Relaxed point defects in Ba3Si2Ge2Se (Pnma)

Each is one defect in a periodic cell, named by the atoms that it adds and removes. Nearby atoms may have rearranged, and its site needn't be the most stable one. Unless it was free, the lattice is the bulk crystal's, which may come from another functional.

One Se vacancy (Ba24Ge16Se7Si16), relaxed in r2SCAN:
63
Lattice="-9.004 0 8.7931 -9.004 0 -8.7931 -18.0079 -12.9554 0" pbc="T T T"
Ba -22.891 -9.711 -7.911
Ba -15.985 -5.783 -6.859
Ba -11.447 -0.669 -6.374
Ge -13.649 -3.2 -6.085
Si -21.833 -10.942 -4.778
Si -21.879 -8.521 -4.765
Ge -24.015 -9.789 -4.696
Se -18.008 -6.478 -4.397
Ge -12 -3.166 -4.097
Si -14.137 -4.434 -4.028
Si -14.183 -2.013 -4.015
Ba -8.594 -3.337 -3.483
Ba -17.627 -3.239 -3.5
Ge -22.367 -9.756 -2.708
Ba -24.521 -7.207 -2.469
Ba -15.509 -7.189 -2.479
Ba -24.569 -12.287 -2.419
Ba -29.079 -12.295 -1.958
Ba -20.04 -12.258 -1.957
Ba -20.031 -7.173 -1.935
Ge -26.877 -9.779 -1.734
Ge -17.846 -9.726 -1.699
Ba -13.125 -3.245 -0.882
Si -9.688 -4.439 -0.358
Si -18.681 -2.011 -0.354
Si -9.662 -2.014 -0.383
Si -18.679 -4.43 -0.318
Ge -16.53 -3.204 -0.279
Ge -7.527 -3.246 -0.283
Se -22.51 -6.478 0
Se -13.506 -6.478 0
Se -13.506 0 0
Se -4.502 0 0
Ge -28.489 -9.751 0.279
Ge -19.485 -9.71 0.283
Si -26.341 -8.526 0.318
Si -26.339 -10.945 0.354
Si -17.35 -10.941 0.383
Si -17.324 -8.517 0.358
Ba -22.886 -9.718 0.873
Ge -18.143 -3.176 1.734
Ge -9.166 -3.229 1.699
Ba -15.996 -5.766 1.921
Ba -15.941 -0.66 1.958
Ba -6.972 -0.697 1.957
Ba -11.464 -0.701 2.442
Ba -11.503 -5.767 2.479
Ba -20.499 -5.748 2.469
Ge -13.673 -3.226 2.715
Ba -27.393 -9.717 3.5
Ba -18.418 -9.618 3.483
Si -21.766 -10.915 4.019
Si -21.837 -8.496 4.025
Ge -23.961 -9.755 4.074
Se -18.008 -6.478 4.397
Se -9.004 0 4.397
Ge -12.055 -3.201 4.719
Si -14.179 -4.459 4.768
Si -14.25 -2.04 4.774
Ge -22.343 -9.73 6.078
Ba -24.552 -12.254 6.351
Ba -20.02 -7.189 6.872
Ba -13.13 -3.237 7.92
